Relaxed structures from a DFT study of Si substituting for Ni at the metastable form of the coincidence interface of Si-terminated NiSi2(111) with O-terminated α-quartz SiO2(0001)

They can include metastable forms and reference structures, such as a clean host or a free molecule. Learned potentials proposed many of the starting structures, and made any amorphous part.

A periodic cell (Ni36O48Si95), relaxed in r2SCAN with the first 33 atoms held:
179
Lattice="9.52 3.2978 0 -7.616 6.5957 0 -0.1649 -0.3403 27.5244" pbc="T T T"
Si -4.725 6.438 22.574
Si 0.007 7.894 22.567
Si -1.216 3.281 22.749
Si 3.422 4.505 22.912
O 3.299 1.285 23.177
O 0.062 6.481 23.345
O -1.65 4.631 23.546
O 7.673 2.518 23.643
O -0.281 2.346 23.702
O 2.869 5.795 23.733
O -5.008 5.403 23.787
O 3.897 3.492 24.135
Si -0.904 5.771 24.498
Si 3.814 1.872 24.638
Si 0.181 2.374 25.287
Si 2.185 5.782 25.254
Si 0.182 8.958 25.283
Si -5.48 5.61 25.359
Si 5.989 5.664 25.499
Ni -1.783 7.681 25.869
Ni 2.107 1.283 26.104
Ni 4.049 4.513 26.11
Ni 0.314 4.602 26.08
Ni -1.708 1.211 26.214
Ni 2.094 7.889 26.163
Ni -3.618 4.494 26.277
Si 0.221 0.179 26.719
Si 5.904 3.304 26.705
Si 3.986 6.716 26.737
Si 2.149 3.438 26.804
Si -1.619 3.474 26.782
Si -3.626 6.698 26.785
Si 0.19 6.78 26.765
Si -1.54 8.13 0.689
Si 2.301 1.591 0.826
Si 4.204 4.816 0.813
Si 0.428 4.882 0.814
Si -1.51 1.584 0.892
Si -3.368 4.905 0.931
Si 2.289 8.18 0.863
Ni 6.112 3.721 1.607
Ni 4.216 7.039 1.598
Ni 0.374 7.08 1.647
Ni 0.394 0.491 1.658
Ni -1.463 3.783 1.684
Ni 2.313 3.773 1.691
Ni -3.413 7.098 1.675
Si 0.42 2.675 2.411
Si 4.211 2.674 2.41
Si 6.126 5.947 2.35
Si -5.32 5.965 2.357
Si -1.506 5.991 2.411
Si 2.291 5.98 2.367
Si 0.399 9.264 2.382
Si 6.114 3.754 3.923
Si 0.392 7.068 3.949
Si 4.207 7.063 3.921
Si 0.395 0.484 3.962
Si -1.487 3.787 3.974
Si 2.317 3.768 3.975
Si -3.405 7.088 3.963
Ni -5.315 5.969 4.694
Ni 2.304 5.973 4.715
Ni 6.115 5.962 4.678
Ni 0.398 9.258 4.73
Ni 0.413 2.679 4.757
Ni 4.222 2.678 4.759
Ni -1.514 5.993 4.766
Si -1.503 1.571 5.464
Si 2.319 1.566 5.504
Si -3.418 4.862 5.473
Si 0.398 4.886 5.499
Si 4.215 4.875 5.484
Si 2.31 8.166 5.482
Si -1.501 8.186 5.551
Si -5.301 5.973 7.038
Si 2.306 5.97 7.05
Si 6.116 5.97 7.013
Si 0.413 2.68 7.072
Si 4.212 2.662 7.087
Si -1.517 6.012 7.09
Si 0.414 9.257 7.062
Ni -1.494 1.573 7.765
Ni 2.323 1.564 7.826
Ni -3.421 4.861 7.791
Ni 0.389 4.907 7.816
Ni 4.226 4.865 7.796
Ni 2.332 8.159 7.792
Ni -1.499 8.206 7.915
Si -1.519 3.778 8.534
Si 0.424 0.471 8.566
Si 2.276 3.762 8.575
Si 6.138 3.812 8.642
Si -3.412 7.05 8.633
Si 0.42 7.107 8.627
Si 4.21 7.063 8.601
Si -1.458 1.546 10.081
Si 4.005 4.859 10.091
Si -3.452 4.828 10.168
Si 0.293 4.962 10.179
Si 2.323 8.183 10.175
Si 2.381 1.599 10.287
Si -1.635 8.162 10.334
Ni 0.404 0.479 10.822
Ni -1.558 3.712 10.788
Ni 2.112 3.872 10.83
Ni -3.422 6.928 10.913
Ni 4.172 7.033 10.88
Ni 0.366 7.224 10.906
Si 6.063 3.895 11.18
Ni 4.191 2.756 11.354
Si 0.378 2.651 11.573
Si -5.351 5.961 11.641
Si 2.153 6.033 11.637
Si -1.444 5.964 11.685
Si 8.074 2.758 11.788
Si -3.466 2.874 11.861
Ni 3.988 4.967 12.491
Si -1.409 3.053 13.101
Si 3.689 2.861 13.526
Si 8.086 4.061 13.808
Si -0.9 5.215 13.886
Si 3.869 6.343 14.105
O 2.267 2.927 14.38
O 4.621 1.907 14.501
O 2.911 7.6 14.481
O -0.128 0.172 14.609
O 0.594 5.037 14.57
O 6.806 4.162 14.856
O -1.762 6.13 14.897
O 5.156 6.434 15.097
Si 1.475 3.926 15.384
Si 2.171 8.718 15.419
Si -2.611 7.334 15.56
Si 6.157 5.334 15.786
O 0.795 8.097 15.983
O -3.93 6.634 16.164
O 0.489 3.046 16.339
O 2.599 4.75 16.252
O -2.169 2.942 16.379
O -6.388 5.828 16.633
O 5.225 4.56 16.845
O -1.72 7.967 16.753
Si -0.844 3.171 17.277
Si -4.954 6.138 17.298
Si -0.201 8.196 17.257
Si 3.719 4.583 17.438
O -0.825 4.656 17.892
O 7.518 3.037 17.982
O -4.463 4.779 18.045
O 3.474 3.176 18.157
O 0.249 7.041 18.289
O 2.462 0.721 18.37
O 3.62 5.844 18.429
O -0.917 2.083 18.457
Si -0.311 5.712 19.007
Si 7.941 4.074 19.149
Si 4.297 7.136 19.137
Si 2.995 2.011 19.166
O 3.106 7.989 19.785
O 0.911 5.086 19.873
O -1.605 6.116 19.873
O 1.733 2.566 19.994
O -0.431 0.161 20.069
O 4.266 1.584 20.066
O 6.641 4.423 20.059
O -4.164 3.372 20.26
Si 1.129 3.796 20.843
Si -2.444 7.085 20.847
Si 2.345 8.947 20.825
Si 5.909 5.415 21.123
O -0.349 3.498 21.404
O -3.443 6.078 21.645
O 1.324 8.008 21.65
O -6.083 6.456 21.701
O -1.385 7.944 21.731
O 4.65 4.739 21.892
O 2.159 4.012 22.054
O -2.578 2.564 22.27

A periodic cell (Ni36O48Si95), relaxed in r2SCAN with the first 33 atoms held:
179
Lattice="9.52 3.2978 0 -7.616 6.5957 0 -0.1649 -0.3403 27.5244" pbc="T T T"
Si -4.725 6.438 22.574
Si 0.007 7.894 22.567
Si -1.216 3.281 22.749
Si 3.422 4.505 22.912
O 3.299 1.285 23.177
O 0.062 6.481 23.345
O -1.65 4.631 23.546
O 7.673 2.518 23.643
O -0.281 2.346 23.702
O 2.869 5.795 23.733
O -5.008 5.403 23.787
O 3.897 3.492 24.135
Si -0.904 5.771 24.498
Si 3.814 1.872 24.638
Si 0.181 2.374 25.287
Si 2.185 5.782 25.254
Si 0.182 8.958 25.283
Si -5.48 5.61 25.359
Si 5.989 5.664 25.499
Ni -1.783 7.681 25.869
Ni 2.107 1.283 26.104
Ni 4.049 4.513 26.11
Ni 0.314 4.602 26.08
Ni -1.708 1.211 26.214
Ni 2.094 7.889 26.163
Ni -3.618 4.494 26.277
Si 0.221 0.179 26.719
Si 5.904 3.304 26.705
Si 3.986 6.716 26.737
Si 2.149 3.438 26.804
Si -1.619 3.474 26.782
Si -3.626 6.698 26.785
Si 0.19 6.78 26.765
Si -1.548 8.137 0.685
Si 2.298 1.597 0.824
Si 4.206 4.823 0.812
Si 0.426 4.89 0.813
Si -1.509 1.587 0.892
Si -3.37 4.912 0.93
Si 2.284 8.185 0.863
Ni 6.113 3.728 1.611
Ni 4.215 7.047 1.596
Ni 0.359 7.09 1.643
Ni 0.395 0.496 1.663
Ni -1.464 3.787 1.677
Ni 2.313 3.782 1.684
Ni -3.42 7.105 1.678
Si 6.125 5.956 2.349
Si 0.42 2.683 2.405
Si 4.208 2.683 2.407
Si -5.321 5.97 2.367
Si -1.515 5.995 2.409
Si 2.283 5.993 2.354
Si 0.399 9.272 2.388
Si 6.115 3.765 3.927
Si 0.366 7.084 3.943
Si 4.198 7.078 3.917
Si 0.395 0.495 3.965
Si -1.495 3.79 3.966
Si 2.314 3.788 3.966
Si -3.416 7.103 3.964
Ni 0.418 2.696 4.746
Ni -5.32 5.978 4.713
Ni 2.277 6.002 4.689
Ni 6.108 5.974 4.679
Ni 0.401 9.27 4.74
Ni 4.219 2.697 4.759
Ni -1.538 5.987 4.762
Si -1.502 1.591 5.452
Si 2.317 1.582 5.503
Si -3.433 4.867 5.505
Si 0.387 4.905 5.487
Si 4.189 4.906 5.453
Si -1.509 8.186 5.526
Si 2.31 8.178 5.506
Si 2.272 6.001 7.023
Si 6.103 5.971 7.009
Si 0.417 2.704 7.057
Si 4.217 2.688 7.081
Si -5.303 6 7.061
Si -1.554 6.009 7.086
Si 0.411 9.269 7.067
Ni -1.488 1.596 7.742
Ni 4.173 4.905 7.749
Ni 2.326 1.6 7.827
Ni 0.366 4.932 7.796
Ni 2.331 8.172 7.84
Ni -3.451 4.852 7.85
Ni -1.508 8.193 7.865
Si -1.512 3.782 8.535
Si 6.121 3.813 8.52
Si 0.421 0.512 8.557
Si 2.263 3.806 8.566
Si -3.403 7.088 8.649
Si 0.382 7.138 8.637
Si 4.191 7.041 8.679
Si -1.43 1.596 10.079
Si 4.156 4.711 10.05
Si 0.294 5.012 10.132
Si -3.406 4.87 10.211
Si 2.256 8.278 10.19
Si 2.436 1.672 10.279
Si -1.607 8.316 10.41
Ni 6.17 3.972 10.742
Ni 0.471 0.542 10.812
Ni -1.515 3.784 10.797
Ni 2.125 3.965 10.82
Ni -3.372 6.959 10.927
Ni 0.389 7.265 10.913
Si 4.142 7.159 11.173
Ni 4.137 2.766 11.414
Si 0.417 2.703 11.574
Si 7.973 2.884 11.689
Si -1.399 6.026 11.715
Si -3.277 2.648 11.779
Si 1.924 5.969 11.825
Si -5.322 6.17 11.81
Ni 3.986 5.209 12.336
Si -1.337 3.048 13.12
Si 3.687 2.774 13.521
Si 8.081 4.04 13.763
Si -0.9 5.211 13.906
Si 3.884 6.343 14.149
O 2.289 2.961 14.39
O 4.61 1.864 14.538
O -0.141 0.127 14.563
O 0.599 5.051 14.603
O 2.913 7.568 14.562
O 6.812 4.142 14.831
O -1.78 6.083 14.942
O 5.194 6.41 15.097
Si 1.493 3.941 15.403
Si 2.145 8.714 15.438
Si -2.625 7.294 15.597
Si 6.19 5.305 15.784
O 0.763 8.097 15.991
O 2.634 4.77 16.248
O -3.958 6.609 16.183
O -2.131 2.909 16.37
O 0.526 3.054 16.369
O -6.436 5.867 16.656
O -1.74 7.934 16.792
O 5.25 4.548 16.851
Si -0.824 3.161 17.288
Si -4.987 6.123 17.314
Si -0.218 8.187 17.276
Si 3.743 4.561 17.442
O -0.828 4.648 17.902
O 7.504 3.032 17.991
O -4.502 4.744 18.026
O 3.47 3.138 18.121
O 0.254 7.036 18.303
O 2.463 0.689 18.409
O -0.905 2.073 18.467
O 3.636 5.793 18.467
Si -0.313 5.706 19.015
Si 4.293 7.11 19.147
Si 2.999 2 19.166
Si 7.943 4.067 19.155
O 3.102 7.96 19.795
O 0.91 5.084 19.88
O -1.609 6.112 19.876
O 1.742 2.573 19.989
O -0.427 0.143 20.064
O 4.275 1.594 20.067
O 6.647 4.42 20.068
O -4.149 3.374 20.264
Si 1.131 3.793 20.846
Si -2.443 7.087 20.848
Si 2.348 8.934 20.827
Si 5.913 5.413 21.128
O -0.349 3.49 21.402
O -3.443 6.081 21.644
O -6.08 6.45 21.695
O -1.382 7.945 21.729
O 1.327 8.002 21.656
O 4.648 4.741 21.888
O 2.157 4.008 22.059
O -2.578 2.562 22.278

A periodic cell (Ni36O48Si95), relaxed in r2SCAN with the first 33 atoms held:
179
Lattice="9.52 3.2978 0 -7.616 6.5957 0 -0.1649 -0.3403 27.5244" pbc="T T T"
Si -4.725 6.438 22.574
Si 0.007 7.894 22.567
Si -1.216 3.281 22.749
Si 3.422 4.505 22.912
O 3.299 1.285 23.177
O 0.062 6.481 23.345
O -1.65 4.631 23.546
O 7.673 2.518 23.643
O -0.281 2.346 23.702
O 2.869 5.795 23.733
O -5.008 5.403 23.787
O 3.897 3.492 24.135
Si -0.904 5.771 24.498
Si 3.814 1.872 24.638
Si 0.181 2.374 25.287
Si 2.185 5.782 25.254
Si 0.182 8.958 25.283
Si -5.48 5.61 25.359
Si 5.989 5.664 25.499
Ni -1.783 7.681 25.869
Ni 2.107 1.283 26.104
Ni 4.049 4.513 26.11
Ni 0.314 4.602 26.08
Ni -1.708 1.211 26.214
Ni 2.094 7.889 26.163
Ni -3.618 4.494 26.277
Si 0.221 0.179 26.719
Si 5.904 3.304 26.705
Si 3.986 6.716 26.737
Si 2.149 3.438 26.804
Si -1.619 3.474 26.782
Si -3.626 6.698 26.785
Si 0.19 6.78 26.765
Si -1.541 8.144 0.685
Si 2.303 1.607 0.825
Si 4.208 4.829 0.811
Si 0.429 4.9 0.814
Si -1.507 1.6 0.891
Si -3.361 4.922 0.93
Si 2.292 8.195 0.864
Ni 6.116 3.738 1.608
Ni 0.37 7.103 1.647
Ni 4.227 7.054 1.594
Ni 0.396 0.509 1.656
Ni -1.459 3.797 1.684
Ni 2.316 3.792 1.688
Ni -3.413 7.117 1.675
Si 0.424 2.693 2.413
Si 4.213 2.694 2.408
Si -5.317 5.982 2.355
Si -1.506 6.008 2.405
Si 2.294 6.004 2.354
Si 6.133 5.962 2.355
Si 0.404 9.288 2.39
Si 6.12 3.781 3.924
Si 0.385 7.111 3.947
Si 4.214 7.094 3.917
Si 0.403 0.518 3.961
Si -1.485 3.808 3.974
Si 2.321 3.808 3.97
Si -3.403 7.12 3.961
Ni -5.311 5.998 4.69
Ni 2.3 6.026 4.69
Ni 6.119 5.982 4.69
Ni 0.41 9.305 4.743
Ni 0.425 2.713 4.759
Ni 4.225 2.712 4.758
Ni -1.518 6.013 4.753
Si -1.491 1.615 5.486
Si 2.327 1.595 5.504
Si -3.422 4.89 5.475
Si 0.41 4.93 5.479
Si 4.198 4.915 5.466
Si -1.495 8.217 5.525
Si 2.319 8.207 5.497
Si -5.294 6.015 7.04
Si 2.305 6.042 7.031
Si 6.095 5.987 7.023
Si 0.451 2.73 7.072
Si 4.225 2.713 7.084
Si 8.041 2.725 7.075
Si -1.526 6.057 7.068
Ni -1.474 1.643 7.804
Ni 2.344 1.604 7.824
Ni -3.441 4.883 7.795
Ni 4.176 4.918 7.767
Ni 0.414 4.984 7.788
Ni 2.342 8.221 7.819
Ni -1.49 8.239 7.86
Si -1.489 3.867 8.433
Si 0.453 0.523 8.595
Si 2.292 3.803 8.588
Si 6.1 3.847 8.565
Si -3.377 7.1 8.625
Si 4.19 7.064 8.643
Si 0.412 7.199 8.628
Si -1.418 1.51 10.121
Si 4.13 4.813 10.127
Si 0.405 5.096 10.116
Si -3.532 4.848 10.161
Si 2.363 8.222 10.221
Si 2.448 1.599 10.291
Si -1.568 8.327 10.365
Si -1.497 3.822 10.809
Ni 2.097 3.898 10.839
Ni 6.169 3.974 10.809
Ni 0.469 0.496 10.863
Ni -3.317 6.92 10.892
Ni 4.2 7.041 10.948
Ni 0.431 7.254 10.913
Ni 4.141 2.714 11.371
Si 0.435 2.599 11.674
Si 7.996 2.83 11.725
Si -5.285 6.004 11.686
Si 2.19 6.057 11.661
Si -1.343 6.122 11.757
Si 6.015 5.956 11.88
Ni 3.966 4.935 12.492
Si -1.437 2.987 13.184
Si 3.684 2.848 13.523
Si 8.047 3.99 13.824
Si -0.899 5.17 13.896
Si 3.896 6.301 14.105
O 2.264 2.893 14.393
O 4.617 1.865 14.473
O 2.924 7.535 14.51
O -0.153 0.084 14.583
O 0.587 4.994 14.591
O 6.781 4.076 14.89
O -1.787 6.076 14.896
O 5.187 6.385 15.089
Si 1.477 3.889 15.402
Si 2.167 8.659 15.425
Si -2.621 7.302 15.545
Si 6.162 5.276 15.803
O 0.796 8.036 15.999
O -3.946 6.62 16.158
O 2.6 4.722 16.259
O -2.156 2.882 16.379
O 0.499 3.01 16.364
O -6.401 5.811 16.63
O -1.726 7.94 16.734
O 5.219 4.539 16.876
Si -0.844 3.138 17.288
Si -4.965 6.119 17.293
Si -0.213 8.167 17.258
Si 3.709 4.562 17.455
O -0.84 4.631 17.887
O 7.51 3.015 17.974
O -4.47 4.759 18.035
O 3.458 3.158 18.175
O 0.222 7.022 18.306
O 2.452 0.699 18.369
O 3.606 5.83 18.437
O -0.923 2.063 18.477
Si -0.319 5.677 19.009
Si 4.303 7.116 19.136
Si 2.992 1.981 19.173
Si 7.937 4.043 19.15
O 0.919 5.045 19.848
O 3.124 7.965 19.806
O -1.599 6.069 19.899
O 1.739 2.526 20.021
O -0.425 0.127 20.054
O 4.276 1.549 20.051
O 6.645 4.384 20.075
O -4.14 3.345 20.239
Si 1.134 3.774 20.843
Si -2.437 7.061 20.85
Si 2.353 8.931 20.83
Si 5.918 5.396 21.122
O -0.347 3.494 21.405
O -3.443 6.067 21.654
O -6.082 6.455 21.701
O -1.382 7.936 21.724
O 1.33 8 21.659
O 4.652 4.738 21.893
O 2.16 4.014 22.052
O -2.574 2.559 22.268

A periodic cell (Ni36O48Si95), relaxed in r2SCAN with the first 33 atoms held:
179
Lattice="9.52 3.2978 0 -7.616 6.5957 0 -0.1649 -0.3403 27.5244" pbc="T T T"
Si -4.725 6.438 22.574
Si 0.007 7.894 22.567
Si -1.216 3.281 22.749
Si 3.422 4.505 22.912
O 3.299 1.285 23.177
O 0.062 6.481 23.345
O -1.65 4.631 23.546
O 7.673 2.518 23.643
O -0.281 2.346 23.702
O 2.869 5.795 23.733
O -5.008 5.403 23.787
O 3.897 3.492 24.135
Si -0.904 5.771 24.498
Si 3.814 1.872 24.638
Si 0.181 2.374 25.287
Si 2.185 5.782 25.254
Si 0.182 8.958 25.283
Si -5.48 5.61 25.359
Si 5.989 5.664 25.499
Ni -1.783 7.681 25.869
Ni 2.107 1.283 26.104
Ni 4.049 4.513 26.11
Ni 0.314 4.602 26.08
Ni -1.708 1.211 26.214
Ni 2.094 7.889 26.163
Ni -3.618 4.494 26.277
Si 0.221 0.179 26.719
Si 5.904 3.304 26.705
Si 3.986 6.716 26.737
Si 2.149 3.438 26.804
Si -1.619 3.474 26.782
Si -3.626 6.698 26.785
Si 0.19 6.78 26.765
Si -1.541 8.125 0.687
Si 2.306 1.584 0.827
Si 4.21 4.805 0.814
Si 0.432 4.876 0.815
Si -1.503 1.573 0.893
Si -3.362 4.899 0.932
Si 2.291 8.168 0.865
Ni 6.121 3.712 1.615
Ni 4.225 7.026 1.596
Ni 0.369 7.074 1.649
Ni 0.401 0.477 1.661
Ni -1.458 3.77 1.681
Ni 2.318 3.763 1.696
Ni -3.409 7.09 1.685
Si 0.422 2.661 2.414
Si 4.218 2.665 2.418
Si -5.313 5.949 2.363
Si 6.134 5.937 2.359
Si -1.504 5.975 2.416
Si 2.292 5.974 2.361
Si 0.408 9.254 2.396
Si 6.131 3.737 3.934
Si 4.213 7.042 3.919
Si 0.404 0.461 3.966
Si -1.483 3.762 3.972
Si 2.322 3.754 3.979
Si -3.399 7.074 3.972
Si 0.382 7.053 3.95
Ni -5.305 5.94 4.701
Ni 6.126 5.944 4.694
Ni 2.294 5.969 4.699
Ni 0.416 2.654 4.758
Ni 4.235 2.671 4.778
Ni -1.517 5.954 4.774
Ni 0.418 9.237 4.755
Si -1.499 1.549 5.488
Si 2.325 1.541 5.488
Si -3.417 4.836 5.51
Si 0.408 4.863 5.496
Si 4.207 4.879 5.472
Si -1.488 8.15 5.536
Si 2.328 8.144 5.516
Si -5.292 5.942 7.045
Si 6.121 5.939 7.032
Si 2.301 5.962 7.035
Si 0.412 2.645 7.072
Si 4.241 2.66 7.09
Si -1.517 5.958 7.098
Si 0.429 9.216 7.088
Ni -1.5 1.528 7.799
Ni 2.337 1.542 7.796
Ni 0.401 4.87 7.809
Ni 4.198 4.89 7.781
Ni -3.428 4.823 7.852
Ni -1.483 8.143 7.885
Ni 2.357 8.128 7.856
Si -1.498 3.734 8.538
Si 2.304 3.752 8.543
Si 0.42 0.442 8.582
Si 6.099 3.764 8.578
Si -3.393 7.03 8.617
Si 0.438 7.066 8.648
Si 4.221 7.049 8.732
Si -1.489 1.487 10.145
Si 4.177 4.871 10.095
Si 2.354 1.524 10.156
Si -3.418 4.799 10.247
Si 0.392 4.879 10.164
Si 2.379 8.148 10.272
Si -1.474 8.17 10.292
Ni 0.454 0.45 10.844
Ni -1.48 3.704 10.773
Ni 2.29 3.765 10.79
Ni 6.045 3.791 10.832
Ni -3.365 6.98 10.887
Ni 0.463 7.112 10.927
Ni 4.249 7.048 11.176
Si 0.448 2.637 11.585
Si 4.145 2.562 11.605
Si -1.407 5.944 11.645
Si 7.984 2.77 11.747
Si 2.195 5.895 11.705
Si 6.202 5.906 11.714
Si -5.287 5.988 11.736
Ni 4.066 4.842 12.464
Si -1.361 3.037 13.072
Si 4.066 6.727 13.618
Si 8.059 4.056 13.784
Si 3.754 3.076 13.855
Si -0.951 5.231 13.854
O 2.899 7.614 14.366
O 0.539 5.075 14.536
O -0.17 0.152 14.588
O 2.283 3.023 14.581
O 4.683 2.043 14.718
O 5.29 6.637 14.721
O 6.805 4.27 14.841
O -1.8 6.192 14.825
Si 2.179 8.69 15.361
Si 1.334 3.997 15.469
Si 6.046 5.493 15.618
Si -2.584 7.348 15.631
O 0.823 8.068 15.988
O -3.911 6.624 16.168
O 0.267 3.05 16.253
O -2.378 3.041 16.451
O 4.938 4.74 16.515
O 2.278 4.827 16.496
O -6.361 5.801 16.564
O -1.665 7.861 16.85
Si -0.996 3.215 17.273
Si -4.961 6.145 17.281
Si -0.142 8.172 17.286
Si 3.603 4.649 17.423
O -0.853 4.695 17.894
O 7.516 3.036 17.976
O 3.551 3.196 18.117
O -4.47 4.806 18.063
O 2.446 0.762 18.317
O 0.329 7.046 18.34
O -1.003 2.119 18.449
O 3.668 5.839 18.497
Si -0.291 5.719 19.017
Si 3.025 2.035 19.117
Si 7.923 4.082 19.143
Si 4.319 7.158 19.166
O 3.122 8.006 19.809
O 0.919 5.071 19.877
O -1.574 6.127 19.896
O -0.42 0.187 20.044
O 4.279 1.574 20.026
O 1.771 2.587 19.964
O 6.626 4.408 20.07
O -4.128 3.401 20.282
Si 1.14 3.782 20.841
Si -2.442 7.094 20.843
Si 2.34 8.972 20.824
Si 5.912 5.418 21.128
O -0.34 3.477 21.403
O -3.451 6.087 21.633
O 1.31 8.029 21.636
O -6.096 6.473 21.718
O -1.399 7.952 21.749
O 4.644 4.753 21.89
O 2.158 3.998 22.064
O -2.574 2.554 22.281

A slab (Ni36O48Si95, net moment 3.8 μB), relaxed in r2SCAN with the first 33 atoms held:
179
Lattice="9.52 3.2978 0 -7.616 6.5957 0 0 0 39.92" pbc="T T F"
Si -4.725 6.438 15.118
Si 0.007 7.894 15.111
Si -1.216 3.281 15.294
Si 3.422 4.505 15.457
O 3.299 1.285 15.722
O 0.062 6.481 15.89
O -1.65 4.631 16.091
O -0.281 2.346 16.247
O 0.057 9.114 16.187
O -5.008 5.403 16.331
O 2.869 5.795 16.277
O 3.897 3.492 16.68
Si -0.904 5.771 17.042
Si 3.814 1.872 17.183
Si 0.181 2.374 17.831
Si 2.185 5.782 17.799
Si 0.182 8.958 17.827
Si -5.48 5.61 17.904
Si 5.989 5.664 18.043
Ni -1.783 7.681 18.413
Ni 2.107 1.283 18.648
Ni 0.314 4.602 18.624
Ni 4.049 4.513 18.654
Ni 2.094 7.889 18.708
Ni -3.618 4.494 18.822
Ni 7.812 4.509 18.758
Si 5.904 3.304 19.25
Si 0.221 0.179 19.264
Si 2.149 3.438 19.348
Si -1.619 3.474 19.327
Si -3.626 6.698 19.329
Si 3.986 6.716 19.282
Si 0.19 6.78 19.31
O 2.364 9.022 6.497
O -2.161 7.375 6.635
O 0.92 4.121 6.865
O 5.602 5.748 6.887
O 2.715 2.307 7.58
O 7.405 3.978 7.664
O -0.724 0.845 8.047
Si 1.932 9.235 8.04
O 4.07 2.455 8.069
Si 1.759 3.573 8.132
Si -2.755 7.575 8.123
Si 6.477 5.287 8.165
O -3.749 6.403 8.602
O 0.89 8.164 8.634
O -2.024 3.092 8.765
O 2.732 4.645 8.854
O -6.349 6.038 9.069
O 0.667 3.002 9.189
O 5.406 4.818 9.291
O -1.661 7.823 9.29
Si -4.891 6.227 9.722
Si -0.812 3.177 9.827
Si -0.181 8.155 9.832
Si 3.929 4.665 9.937
O -0.831 4.639 10.507
O 7.407 2.967 10.631
O -4.495 4.935 10.625
O 2.663 0.95 10.654
O 3.83 3.347 10.87
O 3.705 5.944 10.9
O 0.283 7.016 10.877
O -1.078 2.081 10.984
Si 3.14 2.118 11.643
Si -0.282 5.693 11.583
Si 7.876 4.063 11.708
Si 4.316 7.215 11.66
O 3.103 8.005 12.361
O 1.822 2.608 12.459
O 0.938 5.094 12.479
O -1.552 6.091 12.498
O 4.264 1.531 12.646
O 9.08 3.496 12.616
O 6.614 4.411 12.677
O 5.368 6.722 12.802
Si 1.166 3.765 13.372
Si -2.432 7.059 13.414
Si 2.333 8.979 13.363
Si 5.895 5.463 13.666
O -0.31 3.441 13.964
O -3.429 6.055 14.235
O 1.32 8.035 14.207
O -6.095 6.474 14.27
O -1.41 7.941 14.333
O 4.643 4.797 14.465
O 2.167 3.958 14.629
O -2.599 2.6 14.844
Si -1.71 7.784 20.763
Si 2.137 1.24 20.899
Si 0.261 4.536 20.885
Si 4.04 4.469 20.884
Si 2.124 7.827 20.936
Si -3.532 4.544 21.002
Si 7.852 4.529 20.963
Ni 0.232 0.136 21.738
Ni 5.947 3.381 21.677
Ni -3.583 6.736 21.74
Ni 0.2 6.736 21.717
Ni 4.051 6.687 21.675
Ni -1.629 3.428 21.75
Ni 2.143 3.428 21.759
Si -5.482 5.609 22.435
Si 2.117 5.634 22.426
Si 5.963 5.601 22.424
Si 0.252 2.322 22.478
Si 4.042 2.32 22.452
Si -1.674 5.634 22.468
Si 0.231 8.92 22.452
Si 0.234 0.125 24.046
Si -1.649 3.43 24.041
Si 2.142 3.42 24.044
Si 5.947 3.414 23.996
Si -3.572 6.722 24.029
Si 0.213 6.733 24.021
Si 4.039 6.708 23.999
Ni 0.246 2.319 24.831
Ni 4.051 2.316 24.79
Ni -5.469 5.6 24.785
Ni -1.679 5.628 24.817
Ni 2.113 5.636 24.772
Ni 5.955 5.622 24.762
Ni 0.224 8.927 24.807
Si 4.035 4.526 25.494
Si 2.153 1.208 25.563
Si -3.567 4.513 25.586
Si 0.222 4.527 25.573
Si 7.847 4.528 25.578
Si -1.674 7.821 25.588
Si 2.133 7.827 25.554
Si 4.054 2.307 27.112
Si -5.451 5.61 27.132
Si -1.675 5.639 27.147
Si 2.112 5.636 27.107
Si 5.955 5.628 27.106
Si 0.235 8.932 27.143
Si 0.236 2.323 27.155
Ni 4.023 4.514 27.766
Ni 2.166 1.207 27.875
Ni -3.546 4.515 27.937
Ni 0.211 4.54 27.893
Ni 7.845 4.537 27.908
Ni -1.666 7.838 27.922
Ni 2.147 7.839 27.865
Si 2.123 3.422 28.637
Si 4.042 6.701 28.642
Si 0.246 0.134 28.681
Si 5.922 3.452 28.68
Si -3.551 6.705 28.742
Si 0.256 6.745 28.698
Si -1.654 3.422 28.78
Si 4.013 4.497 30.05
Si 2.218 1.18 30.237
Si 2.175 7.832 30.238
Si -3.529 4.456 30.344
Si 7.851 4.489 30.266
Si 0.252 4.577 30.268
Si -1.661 7.84 30.302
Ni 0.325 0.124 30.946
Ni 2.114 3.365 30.877
Ni 4.051 6.641 30.871
Ni 5.896 3.45 30.958
Ni -3.536 6.657 31.046
Ni 0.279 6.798 30.974
Ni -1.597 3.362 31.123
Si 4.051 2.254 31.745
Si -5.45 5.536 31.841
Si -1.591 5.683 31.804
Si 0.236 8.994 31.799
Si 0.337 2.246 31.863
Si 5.869 5.607 32.048
Si 2.033 5.908 32.183
Ni 3.847 4.469 32.272
Si 1.815 3.658 33.345
Si 3.986 6.872 33.323
Si -0.219 0.201 33.379
Si -1.698 2.201 33.389
Si -0.604 4.22 33.354
